Relaxed structures: Cmc21 Al4CO4(010) on F-43m CuI(100)

2 cells of Al4CO4(010) on 6 of CuI(100), with [100] along [001]; the film is strained by +4.4% and −1.1% in the plane and −1.8% along its normal. The learned potential PET-MAD placed the film on the substrate, for up to three pairs of terminations. DFT then relaxed up to 6 Å on each side of the interface, with the rest of the substrate held and the rest of the film rigid, and the same atoms of each slab alone.

The interface (80 Al, 20 C, 42 Cu, 42 I and 80 O atoms), relaxed in r2SCAN+rVV10:
264
Lattice="4.2321 4.2321 0 -12.6964 12.6964 0 0 0 56" pbc="T T F"
I -0.122 2.044 7.246
I -4.354 6.276 7.246
I -8.586 10.508 7.246
I 0.113 6.284 7.258
I -4.119 10.516 7.258
I -8.351 14.748 7.258
Cu 2.108 2.865 8.056
Cu -2.124 7.097 8.056
Cu -6.357 11.33 8.056
Cu 0.019 4.155 8.741
Cu -4.213 8.387 8.741
Cu -0.026 8.394 8.747
Cu -8.445 12.619 8.741
Cu -4.258 12.626 8.747
Cu -8.49 16.858 8.747
I -2.119 4.219 10.346
I -6.351 8.452 10.346
I -10.583 12.684 10.346
I 2.112 4.225 10.402
I -2.12 8.457 10.402
I -6.352 12.689 10.402
Cu -2.116 2.116 11.87
Cu 2.116 2.116 11.87
Cu -6.348 6.348 11.87
Cu -2.116 6.348 11.87
Cu -10.58 10.58 11.87
Cu -6.348 10.58 11.87
I 0 2.116 13.367
I -4.232 6.348 13.367
I 0 6.348 13.367
I -8.464 10.58 13.367
I -4.232 10.58 13.367
I -8.464 14.812 13.367
Cu 0 0 14.863
Cu -4.232 4.232 14.863
Cu 0 4.232 14.863
Cu -8.464 8.464 14.863
Cu -4.232 8.464 14.863
Cu -8.464 12.696 14.863
I -2.116 4.232 16.359
I 2.116 4.232 16.359
I -6.348 8.464 16.359
I -2.116 8.464 16.359
I -10.58 12.696 16.359
I -6.348 12.696 16.359
Cu -2.116 2.116 17.855
Cu 2.116 2.116 17.855
Cu -6.348 6.348 17.855
Cu -2.116 6.348 17.855
Cu -10.58 10.58 17.855
Cu -6.348 10.58 17.855
I 0 2.116 19.352
I -4.232 6.348 19.352
I 0 6.348 19.352
I -8.464 10.58 19.352
I -4.232 10.58 19.352
I -8.464 14.812 19.352
Cu 0 0 20.848
Cu -4.232 4.232 20.848
Cu 0 4.232 20.848
Cu -8.464 8.464 20.848
Cu -4.232 8.464 20.848
Cu -8.464 12.696 20.848
I -2.106 8.575 22.281
I -6.355 12.578 22.31
I -10.638 12.703 22.339
I -2.09 4.283 22.364
I 2.114 4.272 22.405
I -6.337 8.472 22.368
Cu -6.478 14.765 23.72
Cu 1.853 2.134 23.874
Cu -1.96 2.173 23.916
Cu -2.018 6.445 23.855
Cu -6.41 6.477 24.008
Cu -6.327 10.578 23.991
Cu -3.177 8.567 24.672
I -8.606 10.246 25.18
I -8.612 14.542 25.164
I -4.169 6.367 25.331
I 0.092 6.494 25.322
I -4.269 10.629 25.637
I -0.045 2.256 25.712
Cu -8.17 12.414 26.486
Cu -0.748 4.387 26.958
O -0.974 8.983 27.7
O -7.181 15.496 27.759
C -1.668 5.465 28.283
Al -3.507 4.991 28.4
Al -1.174 7.304 28.393
C -7.927 11.952 28.368
Al -9.767 11.464 28.503
Al -7.452 13.8 28.461
Al -1.76 9.805 29.137
O 0.443 7.601 29.205
Al -8.045 16.285 29.154
O -5.821 14.057 29.254
Al -0.643 4.497 29.53
O -4.379 6.166 29.532
O -2.352 8.196 29.527
Al -6.971 10.916 29.551
O -10.682 12.618 29.619
O -8.646 14.682 29.559
O 3.582 4.589 30.147
O -2.762 10.87 30.144
O -1.24 3.071 30.423
O 0.808 5.113 30.403
O -7.544 9.432 30.394
O -5.502 11.477 30.402
Al -3.576 7.405 30.468
Al -9.859 13.858 30.497
Al 1.195 6.911 30.631
Al -5.114 13.278 30.646
Al -0.198 1.803 31.194
Al 2.117 4.123 31.182
Al -6.548 8.122 31.169
Al -4.229 10.439 31.178
C 1.642 2.29 31.53
C -4.711 8.595 31.509
O -2.541 6.43 31.555
O -8.863 12.815 31.563
O 2.764 5.381 32.384
C 0.64 7.492 32.424
O -3.588 11.72 32.366
C -5.69 13.851 32.431
Al -3.12 5.108 32.681
Al -1.213 7.036 32.675
Al -9.465 11.477 32.672
Al -7.544 13.393 32.687
Al -4.011 7.921 33.205
Al -10.358 14.276 33.208
O -1.584 5.501 33.537
O -4.362 6.135 33.507
O -2.227 8.294 33.495
O -7.932 11.849 33.537
O -10.71 12.483 33.507
O -8.575 14.642 33.495
Al 1.779 6.372 33.603
Al -4.569 12.72 33.603
Al -1.395 9.542 34.519
Al -7.743 15.891 34.519
O 1.592 2.329 34.585
O -1.186 2.96 34.617
O 0.949 5.121 34.629
O -4.756 8.677 34.585
O -7.535 9.308 34.617
O -5.399 11.469 34.629
Al -0.824 4.738 34.913
Al -7.173 11.087 34.913
Al 0.064 1.941 35.453
Al 1.965 3.864 35.455
Al -6.284 8.289 35.453
Al -4.383 10.212 35.455
C 3.825 4.32 35.668
O -0.4 8.539 35.659
C -2.523 10.668 35.668
O -6.748 14.887 35.659
O 0.658 3.251 36.637
C -1.467 5.378 36.626
O -5.691 9.599 36.637
C -7.816 11.727 36.626
Al -3.327 4.92 36.841
Al -0.997 7.231 36.843
Al -9.675 11.268 36.841
Al -7.345 13.579 36.843
Al -1.883 10.029 37.382
Al -8.231 16.377 37.382
O -4.343 6.178 37.666
O 0.532 7.617 37.709
O -2.246 8.251 37.679
O -10.691 12.526 37.666
O -5.816 13.965 37.709
O -8.594 14.599 37.679
Al -0.337 4.256 37.775
Al -6.685 10.604 37.775
Al -3.511 7.426 38.691
Al -9.859 13.774 38.691
O -1.167 3.005 38.8
O 3.708 4.445 38.757
O 0.93 5.076 38.788
O -7.516 9.353 38.8
O -2.64 10.793 38.757
O -5.418 11.424 38.788
Al 1.292 6.854 39.084
Al -5.056 13.203 39.084
Al -0.151 1.748 39.627
Al 2.18 4.057 39.625
Al -6.499 8.096 39.627
Al -4.168 10.405 39.625
C 1.709 2.204 39.84
O -2.516 6.423 39.831
C -4.639 8.552 39.84
O -8.864 12.771 39.831
O 2.774 5.367 40.809
C 0.649 7.495 40.798
O -3.575 11.715 40.809
C -5.7 13.843 40.798
Al -3.113 5.115 41.014
Al -1.211 7.036 41.013
Al -9.461 11.463 41.014
Al -7.559 13.384 41.013
Al -3.999 7.912 41.554
Al -10.347 14.261 41.554
O -2.227 8.294 41.838
O -8.575 14.642 41.838
O -1.584 5.501 41.881
O -4.362 6.135 41.851
Al 1.779 6.372 41.947
O -7.932 11.849 41.881
O -10.71 12.483 41.851
Al -4.569 12.72 41.947
O 1.592 2.329 42.929
O -4.756 8.677 42.929
Al -1.395 9.542 42.863
Al -7.743 15.891 42.863
O -1.186 2.96 42.96
O 0.949 5.121 42.972
O -7.535 9.308 42.96
O -5.399 11.469 42.972
Al -0.824 4.738 43.256
Al -7.173 11.087 43.256
Al 0.058 1.938 43.78
Al 1.973 3.866 43.78
Al -6.29 8.286 43.78
Al -4.375 10.214 43.78
C 3.823 4.324 44.028
C -2.525 10.672 44.028
O -0.417 8.555 44.102
O -6.765 14.903 44.102
O 0.645 3.268 44.906
C -1.53 5.438 44.943
O -5.704 9.616 44.906
C -7.878 11.786 44.943
Al -3.374 4.97 45.289
Al -1.063 7.281 45.288
Al -9.722 11.319 45.289
Al -7.411 13.63 45.288
Al -1.954 10.097 45.809
Al -8.302 16.445 45.809
Al -0.368 4.279 45.983
O -4.389 6.271 46.046
O -2.359 8.3 46.048
Al -6.716 10.627 45.983
O -10.737 12.619 46.046
O -8.708 14.648 46.048
O 0.4 7.74 46.34
O -5.948 14.088 46.34
O -1.184 3.058 46.911
O 0.853 5.095 46.911
Al -3.861 7.772 46.896
O -7.532 9.406 46.911
O -5.496 11.444 46.911
Al -10.21 14.121 46.896
O 3.673 4.471 47.229
O -2.675 10.819 47.229
Al 1.455 6.687 47.312
Al -4.894 13.035 47.312
Al -0.25 1.872 47.999
Al 2.039 4.162 47.998
Al -6.599 8.22 47.999
Al -4.309 10.51 47.998
C 1.556 2.354 48.184
C -4.792 8.703 48.184
O 2.287 5.855 48.756
O -4.062 12.203 48.756

The strained slab of Cmc21 Al4CO4(010) alone (80 Al, 20 C and 80 O atoms), relaxed in r2SCAN+rVV10:
180
Lattice="4.2321 4.2321 0 -12.6964 12.6964 0 0 0 34.56" pbc="T T F"
O -0.895 9.034 6.749
O -7.243 15.383 6.749
C -1.628 5.534 7.326
C -7.976 11.882 7.325
Al -3.436 5.047 7.505
Al -1.141 7.343 7.504
Al -9.784 11.395 7.505
Al -7.489 13.691 7.504
Al -1.713 9.851 8.198
Al -8.061 16.199 8.198
O 0.477 7.66 8.296
O -5.87 14.008 8.296
Al -0.695 4.602 8.613
O -4.36 6.231 8.595
O -2.328 8.267 8.591
Al -7.043 10.95 8.613
O -10.708 12.579 8.595
O -8.676 14.614 8.591
O 3.58 4.557 9.165
O -2.768 10.906 9.165
O -1.221 3.087 9.443
O 0.819 5.128 9.444
O -7.569 9.435 9.443
O -5.53 11.476 9.444
Al -3.547 7.453 9.528
Al -9.895 13.801 9.528
Al 1.217 6.922 9.697
Al -5.131 13.27 9.698
Al -0.204 1.796 10.211
Al 2.109 4.109 10.212
Al -6.552 8.144 10.211
Al -4.239 10.458 10.212
C 1.636 2.269 10.558
O -2.546 6.458 10.621
C -4.713 8.618 10.558
O -8.894 12.806 10.621
O 2.755 5.383 11.403
O -3.593 11.731 11.403
C 0.645 7.499 11.48
C -5.703 13.847 11.48
Al -3.123 5.118 11.731
Al -1.208 7.041 11.733
Al -9.472 11.466 11.731
Al -7.556 13.39 11.733
Al -4.014 7.925 12.25
Al -10.362 14.273 12.25
O -2.23 8.294 12.541
O -8.578 14.642 12.541
O -1.587 5.501 12.583
O -4.365 6.135 12.553
Al 1.776 6.372 12.649
O -7.935 11.849 12.583
O -10.713 12.483 12.553
Al -4.572 12.72 12.649
O 1.589 2.329 13.632
O -4.759 8.677 13.632
Al -1.398 9.542 13.566
Al -7.746 15.89 13.566
O -1.189 2.96 13.663
O 0.946 5.121 13.675
O -7.538 9.308 13.663
O -5.402 11.469 13.675
Al -0.827 4.738 13.959
Al -7.176 11.086 13.959
Al 0.061 1.941 14.499
Al 1.962 3.864 14.501
Al -6.287 8.289 14.499
Al -4.386 10.212 14.501
C 3.822 4.32 14.714
O -0.403 8.539 14.705
C -2.526 10.668 14.714
O -6.751 14.887 14.705
O 0.655 3.251 15.683
C -1.47 5.378 15.672
O -5.694 9.599 15.683
C -7.819 11.726 15.672
Al -3.33 4.92 15.887
Al -1 7.231 15.889
Al -9.678 11.268 15.887
Al -7.348 13.579 15.889
Al -1.886 10.028 16.428
Al -8.234 16.377 16.428
O -4.346 6.178 16.712
O -2.249 8.251 16.725
O -10.694 12.526 16.712
O -8.597 14.599 16.725
Al -0.34 4.256 16.821
O 0.529 7.617 16.755
Al -6.688 10.604 16.821
O -5.819 13.965 16.755
Al -3.514 7.426 17.737
Al -9.862 13.774 17.737
O -1.17 3.005 17.846
O 3.705 4.445 17.803
O 0.927 5.076 17.834
O -7.518 9.353 17.846
O -2.643 10.793 17.803
O -5.421 11.424 17.834
Al 1.289 6.854 18.13
Al -5.059 13.203 18.13
Al -0.154 1.748 18.672
Al 2.177 4.057 18.671
Al -6.502 8.096 18.672
Al -4.171 10.405 18.671
C 1.706 2.204 18.886
O -2.519 6.423 18.877
C -4.642 8.552 18.886
O -8.867 12.771 18.877
C 0.646 7.494 19.844
C -5.703 13.843 19.844
O 2.771 5.367 19.855
O -3.578 11.715 19.855
Al -3.116 5.114 20.06
Al -1.214 7.036 20.059
Al -9.464 11.463 20.06
Al -7.562 13.384 20.059
Al -4.002 7.912 20.6
Al -10.35 14.261 20.6
O -1.587 5.501 20.927
O -4.365 6.135 20.897
O -2.23 8.294 20.884
O -7.935 11.849 20.927
O -10.713 12.483 20.897
O -8.578 14.642 20.884
Al 1.776 6.372 20.993
Al -4.572 12.72 20.993
Al -1.398 9.542 21.909
Al -7.746 15.89 21.909
O 1.589 2.329 21.975
O -1.189 2.96 22.006
O 0.946 5.121 22.018
O -4.759 8.677 21.975
O -7.538 9.308 22.006
O -5.402 11.469 22.018
Al -0.827 4.738 22.302
Al -7.176 11.086 22.302
Al 0.055 1.938 22.826
Al 1.97 3.866 22.826
Al -6.293 8.286 22.826
Al -4.378 10.214 22.826
C 3.82 4.324 23.074
O -0.42 8.555 23.148
C -2.528 10.672 23.074
O -6.768 14.903 23.148
O 0.642 3.268 23.952
C -1.533 5.437 23.989
O -5.707 9.616 23.952
C -7.881 11.786 23.989
Al -3.377 4.97 24.335
Al -1.066 7.281 24.334
Al -9.725 11.319 24.335
Al -7.414 13.629 24.334
Al -1.957 10.096 24.855
Al -8.305 16.445 24.855
Al -0.371 4.279 25.028
Al -6.719 10.627 25.028
O -4.392 6.271 25.092
O -2.362 8.3 25.094
O -10.74 12.619 25.092
O -8.711 14.648 25.094
O 0.397 7.74 25.386
O -5.951 14.088 25.386
Al -3.864 7.772 25.942
Al -10.213 14.121 25.942
O -1.187 3.058 25.957
O 0.85 5.095 25.957
O -7.535 9.406 25.957
O -5.499 11.443 25.957
O 3.67 4.47 26.275
O -2.678 10.819 26.275
Al 1.452 6.687 26.358
Al -4.897 13.035 26.358
Al -0.253 1.871 27.045
Al 2.036 4.162 27.044
Al -6.602 8.22 27.045
Al -4.312 10.51 27.044
C 1.553 2.354 27.23
C -4.795 8.703 27.23
O 2.284 5.855 27.802
O -4.065 12.203 27.802

The interface (80 Al, 20 C, 42 Cu, 42 I and 80 O atoms), relaxed in r2SCAN+rVV10:
264
Lattice="4.2321 4.2321 0 -12.6964 12.6964 0 0 0 57.6" pbc="T T F"
I -0.016 2.108 7.235
I -4.248 6.34 7.235
I -8.481 10.572 7.235
Cu -0.004 0.801 9.338
Cu -0.004 3.424 9.333
Cu -4.236 5.033 9.338
Cu -4.236 7.657 9.333
Cu -8.468 9.265 9.338
Cu -8.468 11.889 9.333
I -2.119 4.234 10.555
I 2.111 4.23 10.555
I -6.351 8.466 10.555
I -2.121 8.462 10.555
I -10.583 12.698 10.555
I -6.353 12.694 10.555
Cu -2.106 6.347 12.061
Cu 2.11 6.347 12.057
Cu -6.338 10.579 12.061
Cu -2.122 10.579 12.057
Cu -10.57 14.812 12.061
Cu -6.355 14.811 12.057
I 0 2.116 13.56
I -4.232 6.348 13.56
I 0 6.348 13.56
I -8.464 10.58 13.56
I -4.232 10.58 13.56
I -8.464 14.812 13.56
Cu 0 0 15.057
Cu -4.232 4.232 15.057
Cu 0 4.232 15.057
Cu -8.464 8.464 15.057
Cu -4.232 8.464 15.057
Cu -8.464 12.696 15.057
I -2.116 4.232 16.553
I 2.116 4.232 16.553
I -6.348 8.464 16.553
I -2.116 8.464 16.553
I -10.58 12.696 16.553
I -6.348 12.696 16.553
Cu -2.116 2.116 18.049
Cu 2.116 2.116 18.049
Cu -6.348 6.348 18.049
Cu -2.116 6.348 18.049
Cu -10.58 10.58 18.049
Cu -6.348 10.58 18.049
I 0 2.116 19.546
I -4.232 6.348 19.546
I 0 6.348 19.546
I -8.464 10.58 19.546
I -4.232 10.58 19.546
I -8.464 14.812 19.546
Cu 0 0 21.042
Cu -4.232 4.232 21.042
Cu 0 4.232 21.042
Cu -8.464 8.464 21.042
Cu -4.232 8.464 21.042
Cu -8.464 12.696 21.042
I -2.116 4.232 22.538
I 2.116 4.232 22.538
I -6.348 8.464 22.538
I -2.116 8.464 22.538
I -10.58 12.696 22.538
I -6.348 12.696 22.538
Cu -10.525 10.571 24.045
Cu -5.951 10.617 24.019
Cu -2.2 10.576 24.049
Cu -1.996 6.333 24.058
Cu 1.778 6.29 24.09
Cu 2.023 2.043 24.178
I -8.219 10.309 25.204
Cu -9.472 12.62 25.163
I -8.436 15.041 25.42
I -0.262 2.513 25.456
I -4.288 6.478 25.623
I -0.163 6.512 25.839
I -4.083 10.603 25.854
Cu -11.699 13.179 25.989
Cu -7.256 8.482 26.945
Cu -0.894 4.46 27.126
Cu -4.642 8.353 27.367
I -10.088 12.355 27.652
Cu -4.649 5.782 28.009
I -7.137 10.16 28.831
I -1.864 3.26 29.124
O -4.116 8.872 29.199
O 2.086 2.678 29.392
C -4.921 5.478 29.853
Al -2.534 9.254 30.082
Al -4.42 7.305 30.169
C -11.385 11.882 30.214
Al -10.849 13.692 30.188
Al -8.95 15.604 30.206
Al -5.187 9.886 30.675
Al 1.229 3.521 30.79
O -2.819 7.669 30.914
O -9.222 13.969 30.942
Al -3.779 4.4 30.959
O -3.513 10.491 30.995
O 2.821 4.125 31.228
O -5.586 8.225 31.182
O 0.704 1.929 31.283
Al -10.366 10.887 31.36
O 0.228 4.573 31.796
O -6.048 10.83 31.917
O -2.515 5.142 32.006
O -0.29 7.313 31.951
Al -0.564 1.11 32.142
Al -6.907 7.427 32.065
O -8.839 11.435 32.118
O -6.668 13.588 32.111
Al -2.072 6.909 32.313
Al -8.473 13.237 32.339
Al -1.237 4.116 32.812
Al 0.693 6.034 32.808
Al -7.55 10.417 32.884
Al -5.645 12.317 32.892
C -1.718 2.287 33.177
O -5.904 6.402 33.157
C -8.033 8.571 33.155
O -12.281 12.813 33.253
O -0.616 5.423 33.983
C -2.712 7.489 34.069
O -6.928 11.694 34.082
C -9.062 13.836 34.098
Al -4.573 7.025 34.308
Al -2.25 9.337 34.33
Al -10.922 13.384 34.337
Al -8.603 15.69 34.341
Al -1.02 1.567 34.856
Al -7.367 7.91 34.863
O 0.759 1.938 35.146
O -5.589 8.286 35.146
O 2.856 4.011 35.159
O -4.946 5.493 35.189
O -3.492 10.359 35.159
O -11.294 11.841 35.189
Al -1.583 6.364 35.255
Al -7.931 12.712 35.255
O -1.771 2.321 36.237
Al 1.591 3.186 36.171
O -8.119 8.669 36.237
Al -4.757 9.534 36.171
O -2.414 5.113 36.28
O -0.317 7.184 36.268
O -8.762 11.461 36.28
O -6.665 13.532 36.268
Al -4.187 4.731 36.564
Al -10.535 11.079 36.564
Al -1.398 3.856 37.106
Al 0.933 6.165 37.105
Al -7.746 10.204 37.106
Al -5.415 12.513 37.105
C 0.462 4.312 37.32
O -3.763 8.531 37.311
C -5.886 10.66 37.32
O -10.111 14.879 37.311
O -2.705 3.243 38.288
C -4.83 5.37 38.278
O -9.053 9.591 38.288
C -11.178 11.719 38.278
Al -4.36 7.223 38.494
Al -2.458 9.144 38.493
Al -10.708 13.571 38.494
Al -8.806 15.492 38.493
Al 1.102 3.673 39.034
Al -5.246 10.021 39.034
O 0.74 1.895 39.331
O 2.875 4.054 39.318
O -5.608 8.243 39.331
O -3.473 10.402 39.318
Al -3.699 4.248 39.427
O -2.83 7.609 39.361
Al -10.048 10.596 39.427
O -9.178 13.957 39.361
Al -0.525 1.07 40.343
Al -6.873 7.418 40.343
O 0.345 4.437 40.409
O -2.433 5.068 40.44
O -6.003 10.785 40.409
O -8.781 11.416 40.44
O -0.298 7.229 40.452
O -6.646 13.578 40.452
Al -2.071 6.847 40.736
Al -8.419 13.195 40.736
Al -1.183 4.049 41.277
Al 0.718 5.972 41.278
Al -7.531 10.397 41.277
Al -5.63 12.32 41.278
C -1.654 2.196 41.491
O -5.879 6.415 41.482
C -8.002 8.544 41.491
O -12.227 12.763 41.482
C -2.714 7.487 42.45
C -9.062 13.835 42.45
O -0.589 5.359 42.46
O -6.937 11.707 42.46
Al -4.574 7.028 42.665
Al -2.244 9.339 42.666
Al -10.922 13.376 42.665
Al -8.592 15.687 42.666
Al -1.014 1.556 43.205
Al -7.362 7.905 43.205
O 0.759 1.938 43.489
O 2.856 4.011 43.502
O -4.946 5.493 43.532
O -5.589 8.286 43.489
O -3.492 10.359 43.502
O -11.294 11.841 43.532
Al -1.583 6.364 43.598
Al -7.931 12.712 43.598
Al 1.591 3.186 44.514
Al -4.757 9.534 44.514
O -1.771 2.321 44.58
O -2.414 5.113 44.624
O -0.317 7.184 44.612
O -8.119 8.669 44.58
O -8.762 11.461 44.624
O -6.665 13.532 44.612
Al -4.187 4.731 44.908
Al -10.535 11.079 44.908
Al -1.389 3.858 45.432
Al 0.928 6.162 45.432
Al -7.738 10.207 45.432
Al -5.42 12.511 45.432
C 0.461 4.316 45.68
C -5.887 10.664 45.68
O -3.779 8.547 45.754
O -10.127 14.896 45.754
O -2.718 3.26 46.557
C -4.893 5.43 46.595
O -9.066 9.608 46.557
C -11.241 11.778 46.595
Al -4.426 7.273 46.94
Al -2.505 9.195 46.941
Al -10.774 13.622 46.94
Al -8.853 15.543 46.941
Al 1.031 3.74 47.46
Al -5.317 10.089 47.46
Al -3.731 4.271 47.634
Al -10.079 10.619 47.634
O 0.626 1.943 47.7
O 2.828 4.147 47.698
O -5.722 8.292 47.7
O -3.52 10.495 47.698
O -2.962 7.732 47.992
O -9.31 14.08 47.992
Al -0.876 1.416 48.547
Al -7.224 7.765 48.547
O -2.51 5.087 48.562
O -0.315 7.282 48.563
O -8.858 11.436 48.562
O -6.663 13.63 48.563
O 0.31 4.463 48.881
O -6.038 10.811 48.881
Al -1.908 6.679 48.964
Al -8.256 13.027 48.964
Al -1.323 4.154 49.649
Al -7.672 10.502 49.649
Al 0.619 6.096 49.651
Al -5.729 12.444 49.651
C -1.807 2.347 49.836
C -8.155 8.695 49.836
O -1.076 5.847 50.408
O -7.424 12.195 50.408
